Relaxed structures: amorphous SiO2/HfO2 with an oxide layer of 50% B and 50% W

Each slab has the added oxide between SiO2 below and HfO2 above. Learned potentials melted, quenched and relaxed it. DFT then relaxed only its middle, for up to 12 steps.

A slab (B4Hf24O114Si24W4), relaxed in r2SCAN:
170
Lattice="10.5 0 0 0 10.5 0 0 0 30" pbc="T T F"
O 8.124 0.929 5.388
O 7.974 6.078 5.532
O 9.106 3.44 5.589
O 7.489 8.835 5.605
O 5.513 0.102 5.702
O 0.269 1.223 5.66
Si 9.298 1.867 6.026
Si 7.098 10.354 6.05
O 2.879 0.58 6.2
O 4.642 2.486 6.293
Si 8.251 4.642 6.311
O 5.643 7.14 6.325
Si 7.268 7.373 6.286
O 6.774 4.021 6.511
O 4.247 4.987 6.548
O 1.047 9.253 6.465
Si 1.318 0.357 6.581
Si 4.408 0.924 6.585
O 2.831 7.26 6.644
Si 5.257 3.793 6.979
Si 4.265 6.544 6.968
Si 1.547 7.996 7.371
O 9.171 1.807 7.647
O 7.22 0.104 7.662
O 9.016 5.047 7.7
O 0.276 7.023 7.654
O 8.074 7.434 7.719
O 1.049 0.831 8.118
O 4.71 0.629 8.175
Si 9.333 6.546 8.274
O 5.75 8.758 8.478
O 5.366 3.629 8.592
O 4.401 6.579 8.59
Si 6.03 10.327 8.716
Si 10.263 1.562 8.799
O 2.059 8.61 8.779
O 2.837 3.448 9.152
O 0.231 2.999 9.373
Si 5.115 7.691 9.507
Si 4.342 3.529 9.811
O 9.419 6.631 9.869
O 9.642 0.674 9.99
Si 1.572 3.306 10.192
O 6.333 0.126 10.251
Si 2.527 8.595 10.307
O 4.127 8.612 10.399
O 6.095 6.918 10.512
O 4.907 2.348 10.814
O 1.378 4.673 11.005
O 2.157 7.193 11.003
O 1.946 9.901 11.003
O 4.421 4.605 11.102
O 1.875 2.074 11.198
O 9.53 8.89 11.216
Si 9.374 7.292 11.347
Si 9.439 10.493 11.449
Si 1.474 6.027 11.842
Si 6.508 10.413 11.851
Si 1.675 0.665 11.959
Si 6.522 7.292 12.028
O 8.027 0.415 12.107
Si 5.054 3.415 12.084
O 8.061 6.878 12.139
O 0.02 6.599 12.243
O 6.31 8.866 12.21
O 0.133 0.505 12.432
O 6.517 3.655 12.697
O 5.443 0.656 12.82
O 2.741 0.598 13.166
O 5.799 6.471 13.207
O 4.129 2.854 13.308
O 2.105 5.74 13.325
Si 4.154 1.254 13.583
B 7.098 3.788 13.955
O 8.266 9.059 14.249
O 10.236 4.263 14.28
B 6.436 6.127 14.38
O 7.21 5.018 14.525
O 7.519 2.674 14.614
W 0.935 5.37 14.763
O 4.277 0.934 15.185
O 0.196 6.823 15.508
O 6.262 6.928 15.491
O 0.136 9.613 15.654
W 8.87 9.726 15.705
B 8.08 2.354 15.838
O 8.28 0.951 15.989
O 1.917 4.582 16.014
O 4.689 5.204 15.964
B 5.353 6.354 16.32
O 2.515 9.224 16.407
O 1.462 1.934 16.621
W 3.863 10.319 16.612
O 8.413 3.135 16.86
O 8.631 8.528 17.022
O 5.304 9.383 16.962
Hf 0.654 8.07 17.161
Hf 3.314 5.368 17.42
O 2.124 6.866 17.487
O 4.899 6.881 17.509
O 3.617 0.629 18.154
W 1.287 2.557 18.205
O 3.03 3.4 18.278
O 0.233 4.043 18.517
O 10.139 6.802 18.493
O 10.223 1.507 18.554
O 0.039 9.368 18.699
O 7.156 6.973 18.774
O 6.808 2.208 18.905
Hf 8.637 2.834 18.888
Hf 5.613 8.319 18.905
O 7.121 9.684 19.047
Hf 8.785 8.225 19.212
O 3.639 5.473 19.431
O 3.588 8.603 19.392
O 1.891 1.617 19.79
Hf 3.429 0.086 20.228
Hf 10.453 0.242 20.238
Hf 0.019 5.652 20.164
Hf 6.731 0.799 20.285
Hf 3.62 3.521 20.26
O 8.603 4.319 20.335
O 4.652 1.745 20.383
Hf 6.971 5.775 20.403
O 8.688 1.475 20.462
O 1.392 6.956 20.628
Hf 3.315 7.005 20.628
O 5.44 7.124 20.619
O 8.8 6.785 20.693
O 5.419 4.323 20.84
O 9 9.463 20.822
O 5.274 9.789 20.776
O 1.757 4.194 20.851
O 1.705 9.786 20.886
O 0.001 0.351 22.442
O 3.501 0.358 22.439
O 7.001 0.358 22.441
O 0.005 5.601 22.446
O 3.502 5.609 22.444
O 7 5.61 22.446
O 0.003 3.075 22.637
O 3.502 3.083 22.64
O 7.005 3.084 22.634
O 0.001 8.325 22.627
O 3.502 8.332 22.641
O 7.001 8.332 22.639
Hf 1.752 4.196 22.929
Hf 5.253 4.2 22.924
Hf 8.755 4.198 22.928
Hf 1.75 9.445 22.92
Hf 5.251 9.448 22.926
Hf 8.752 9.447 22.922
Hf 0.001 1.607 24.027
Hf 3.501 1.61 24.025
Hf 7.002 1.614 24.023
Hf 0.002 6.862 24.026
Hf 3.501 6.86 24.03
Hf 7.001 6.863 24.03
O 1.75 0.315 24.392
O 5.249 0.32 24.396
O 8.75 0.317 24.394
O 5.254 2.76 24.449
O 1.754 5.568 24.4
O 5.25 5.569 24.398
O 8.752 5.569 24.399
O 1.749 2.757 24.457
O 8.752 2.759 24.454
O 1.746 8.01 24.452
O 5.252 8.011 24.458
O 8.755 8.012 24.45

A slab (B4Hf24O114Si24W4), relaxed in r2SCAN:
170
Lattice="10.5 0 0 0 10.5 0 0 0 30" pbc="T T F"
O 7.371 4.934 5.438
O 4.651 5.591 5.41
O 2.756 3.813 5.646
O 6.246 7.569 5.625
O 1.428 1.684 5.685
O 9.384 2.866 5.68
O 9.777 0.232 5.95
Si 6.162 5.963 5.927
O 4.251 1.66 6.112
Si 3.29 5.213 6.229
O 2.093 6.323 6.241
Si 10.389 1.69 6.254
Si 2.782 2.344 6.334
O 6.855 2.518 6.29
Si 8.045 3.649 6.266
O 6.211 10.37 6.251
O 8.3 8.687 6.398
O 0.492 8.458 6.588
Si 6.706 8.83 6.571
Si 5.757 1.38 6.725
Si 9.676 9.382 6.833
Si 1.117 7.121 7.28
O 6.214 5.723 7.533
O 8.59 4.231 7.706
O 3.717 4.89 7.759
O 10.267 6.33 7.766
O 10.495 1.789 7.885
O 2.528 2.356 7.953
O 6.161 8.542 8.068
O 5.701 1.542 8.338
O 9.468 9.701 8.404
Si 9.78 4.975 8.532
O 0.676 4.146 8.57
Si 5.046 5.304 8.564
O 2.06 7.514 8.551
Si 1.121 2.605 8.727
O 5.563 4.058 9.401
O 4.711 6.661 9.385
Si 5.72 7.933 9.483
Si 5.987 2.521 9.578
O 7.569 2.437 9.9
Si 9.708 9.819 9.978
O 9.322 5.205 10.058
Si 1.603 7.905 10.08
O 0.691 9.24 10.185
O 5.087 9.228 10.217
O 1.483 2.178 10.274
O 6.951 7.275 10.306
O 9.486 0.807 10.534
O 2.988 0.36 10.655
O 0.824 6.679 10.751
O 5.173 2.064 10.9
O 8.654 9.048 10.894
O 2.873 8.222 10.992
B 2.325 1.469 11.125
Si 8.376 1.797 11.144
Si 3.794 9.537 11.13
Si 10.08 5.867 11.344
Si 7.855 7.823 11.519
O 9.264 2.893 11.866
O 8.944 6.766 12.06
O 7.238 1.296 12.23
Si 5.803 2.076 12.394
O 2.426 1.84 12.461
O 0.176 4.87 12.476
O 6.874 8.333 12.708
O 4.254 9.623 12.65
O 6.11 3.597 12.943
Si 9.803 3.679 13.14
O 4.645 1.61 13.383
B 3.298 1.758 13.54
B 6.104 7.53 13.499
O 6.457 6.21 13.567
O 8.498 4.385 13.822
B 4.191 9.03 13.866
O 10.445 2.719 14.231
O 5.01 7.974 14.185
W 6.776 4.561 14.414
O 6.308 10.465 14.578
O 3.245 9.466 14.735
O 2.861 1.898 14.828
O 1.164 7.839 15.034
O 5.008 5.173 15.373
O 6.741 3.096 15.546
Si 1.901 9.217 15.575
O 0.892 10.459 15.567
O 7.826 8.355 15.688
Hf 10.405 1.694 15.889
O 7.518 5.434 15.941
O 10.226 5.846 15.995
W 7.204 10.045 15.957
O 8.569 0.737 16.097
O 2.525 5.668 16.256
Si 2.886 1.939 16.468
W 1.128 6.744 16.591
O 1.419 2.462 16.856
Hf 8.512 6.859 16.907
O 3.788 3.209 17.007
W 4.328 4.944 17.014
O 2.237 8.548 17.058
O 9.537 3.101 17.203
O 3.344 0.626 17.264
O 6.03 9.975 17.308
Hf 7.576 3.602 17.384
O 10.158 7.991 17.416
O 5.859 4.593 17.842
O 4.062 6.227 18.283
O 8.563 5.244 18.407
O 0.984 5.902 18.385
O 7.485 7.585 18.435
O 0.899 0.3 18.585
O 7.225 2.357 18.802
Hf 2.852 9.81 18.752
O 8.29 10.197 18.81
Hf 10.456 4.03 18.86
Hf 10.101 9.301 19.064
O 4.435 8.651 19.335
Hf 6.41 9.259 19.271
O 1.622 3.237 19.517
O 1.527 8.469 19.598
O 9.713 2.574 20.01
Hf 8.137 1.267 20.168
Hf 8.028 6.452 20.173
Hf 4.731 6.69 20.236
Hf 1.089 1.504 20.263
Hf 1.059 6.698 20.295
O 9.645 7.765 20.264
O 2.735 0.306 20.512
O 9.971 5.277 20.603
O 6.283 5.383 20.598
O 6.49 7.842 20.65
O 9.929 0.128 20.729
O 6.474 0.165 20.66
O 2.888 5.897 20.704
O 4.611 1.373 22.344
O 8.119 1.376 22.342
O 1.116 6.623 22.347
O 4.614 6.624 22.347
O 8.117 6.627 22.344
O 1.116 1.375 22.35
O 1.114 4.101 22.54
O 4.611 4.102 22.536
O 8.113 4.104 22.537
O 1.117 9.35 22.538
O 4.612 9.352 22.542
O 8.116 9.356 22.538
Hf 2.863 5.222 22.831
Hf 6.363 5.221 22.83
Hf 9.863 5.221 22.83
Hf 2.864 10.47 22.836
Hf 6.364 10.47 22.829
Hf 9.867 10.472 22.831
Hf 1.114 2.637 23.932
Hf 4.612 2.636 23.925
Hf 8.114 2.635 23.925
Hf 1.114 7.886 23.93
Hf 4.614 7.885 23.93
Hf 8.115 7.888 23.927
O 2.865 1.347 24.304
O 6.365 1.346 24.295
O 9.864 1.347 24.302
O 2.864 6.596 24.302
O 6.365 6.597 24.299
O 9.865 6.598 24.298
O 2.864 3.788 24.358
O 6.361 3.786 24.351
O 9.861 3.787 24.355
O 2.863 9.037 24.362
O 6.364 9.037 24.355
O 9.865 9.039 24.356

A slab (B4Hf24O114Si24W4), relaxed in r2SCAN:
170
Lattice="10.5 0 0 0 10.5 0 0 0 30" pbc="T T F"
O 0.847 8.879 5.325
O 0.932 1.259 5.541
O 0.265 6.257 5.652
O 2.784 7.264 5.667
Si 1.23 7.497 6.095
O 1.045 3.868 6.246
Si 0.783 10.255 6.176
O 8.918 4.305 6.314
O 5.348 8.243 6.277
O 4.71 5.647 6.405
Si 4.135 7.156 6.524
Si 10.377 4.962 6.559
Si 1.398 2.364 6.67
O 9.794 10.191 6.772
O 8.168 1.87 6.896
O 2.973 2.084 6.971
O 4.761 0.127 7.062
O 6.418 3.913 7.092
O 2.071 10.156 7.194
Si 7.937 3.423 7.269
Si 5.804 9.42 7.346
O 7.31 9.97 7.277
Si 8.584 0.428 7.519
Si 3.33 0.616 7.601
Si 5.347 4.935 7.721
O 1.03 7.616 7.725
O 0.608 2.029 8.051
O 10.328 5.417 8.121
O 3.703 7.353 8.083
O 4.253 4.157 8.63
O 5.888 6.121 8.743
O 8.192 3.64 8.842
O 5.713 8.797 8.849
Si 0.256 6.779 8.89
O 9.165 0.664 9.041
Si 4.938 7.411 9.14
O 3.46 0.611 9.208
O 9.499 7.649 9.325
Si -0.001 1.505 9.458
Si 4.643 3.364 9.989
O 5.452 1.943 10.204
Si 7.5 4.309 10.245
O 1.073 6.324 10.241
O 1.206 0.816 10.332
O 8.017 5.828 10.445
Si 2.737 1.327 10.458
O 10.18 2.697 10.456
O 3.111 2.951 10.47
O 5.879 4.305 10.518
Si 8.75 7.236 10.696
O 4.451 7.338 10.702
O 7.821 8.498 10.898
O 5.807 10.039 11.202
Si 5.199 0.981 11.493
O 8.041 3.487 11.529
O 3.597 0.815 11.718
Si 9.611 3.288 11.819
Si 0.557 6.075 11.786
O 9.807 7.121 11.93
Si 6.868 9.122 11.986
O 10.43 4.624 12.058
Si 4.523 7.557 12.331
O 6.076 7.91 12.703
O 5.893 1.584 12.845
O 1.69 6.194 12.91
O 3.567 8.664 12.996
O 7.661 10.099 13.005
O 9.74 2.36 13.126
O 4.207 6.162 13.176
O 2.781 3.644 13.761
Si 6.773 0.664 13.868
O 3.005 0.717 14.159
W 2.875 5.696 14.384
Si 9.354 2.001 14.642
O 5.646 10.277 14.649
O 7.81 1.512 14.768
W 3.282 2.309 14.863
Hf 3.337 9.253 14.933
O 10.453 0.888 15.038
O 1.162 4.923 15.283
O 2.461 7.211 15.288
B 6.018 9.053 15.317
O 4.953 2.621 15.464
O 4.99 8.205 15.452
O 1.214 9.389 15.536
O 9.51 3.275 15.648
O 4.04 5.04 15.586
O 7.3 8.996 15.733
B 0.139 10.25 15.734
O 9.373 6.191 16.107
O 6.763 5.067 16.171
O 2.289 2.326 16.312
W 10.378 4.699 16.51
O 3.723 10.361 16.615
O 9.775 9.772 16.675
W 5.486 4.016 16.907
Hf 0.431 7.921 16.919
B 4.516 0.256 17.611
O 6.316 2.65 17.648
O 0.817 6.06 17.628
Hf 7.784 9.544 17.603
Hf 7.655 6.248 17.698
O 0.846 3.718 17.808
O 5.856 10.435 17.849
O 3.903 4 17.915
O 6.489 7.83 17.948
O 9.176 7.871 18.019
O 9.043 4.711 18.232
Hf 2.359 2.342 18.43
O 1.573 8.293 18.437
O 4.099 1.231 18.533
O 5.972 5.118 18.467
O 8.207 0.809 18.59
O 0.824 1.306 18.905
O 3.864 8.378 18.928
B 2.723 7.691 18.963
Hf 1.048 5.075 19.436
O 2.691 6.357 19.449
Hf 6.158 1.456 19.491
O 7.634 9.102 19.708
O 7.901 6.415 19.836
Hf 5.662 8.347 19.766
Hf 9.61 1.354 19.902
O 2.482 3.736 19.913
Hf 4.332 4.832 19.883
Hf 9.281 8.148 20.096
O 7.775 2.664 20.164
Hf 8.479 4.493 20.223
O 5.247 3.114 20.405
O 10.286 3.427 20.394
O 10.459 6.43 20.479
O 5.245 6.536 20.55
O 10.157 9.975 20.469
O 5.521 10.27 20.496
O 3.948 1.339 22.136
O 9.195 1.337 22.132
O 3.943 4.831 22.138
O 9.192 4.831 22.14
O 3.946 8.33 22.139
O 9.195 8.328 22.138
O 1.221 1.334 22.333
O 6.472 1.333 22.328
O 1.218 4.833 22.341
O 6.47 4.832 22.335
O 1.221 8.33 22.336
O 6.471 8.331 22.333
Hf 0.105 3.082 22.625
Hf 5.355 3.082 22.621
Hf 0.106 6.582 22.628
Hf 5.356 6.58 22.622
Hf 0.109 10.082 22.619
Hf 5.359 10.083 22.622
Hf 2.693 1.333 23.72
Hf 7.943 1.333 23.717
Hf 2.692 4.831 23.725
Hf 7.941 4.831 23.723
Hf 2.692 8.331 23.723
Hf 7.941 8.33 23.721
O 3.984 3.082 24.094
O 6.793 3.081 24.146
O 9.234 3.081 24.097
O 3.983 6.581 24.093
O 6.793 6.582 24.149
O 9.233 6.582 24.098
O 1.546 10.083 24.146
O 3.986 10.084 24.092
O 6.795 10.084 24.146
O 9.235 10.085 24.087
O 1.543 3.08 24.152
O 1.543 6.584 24.156
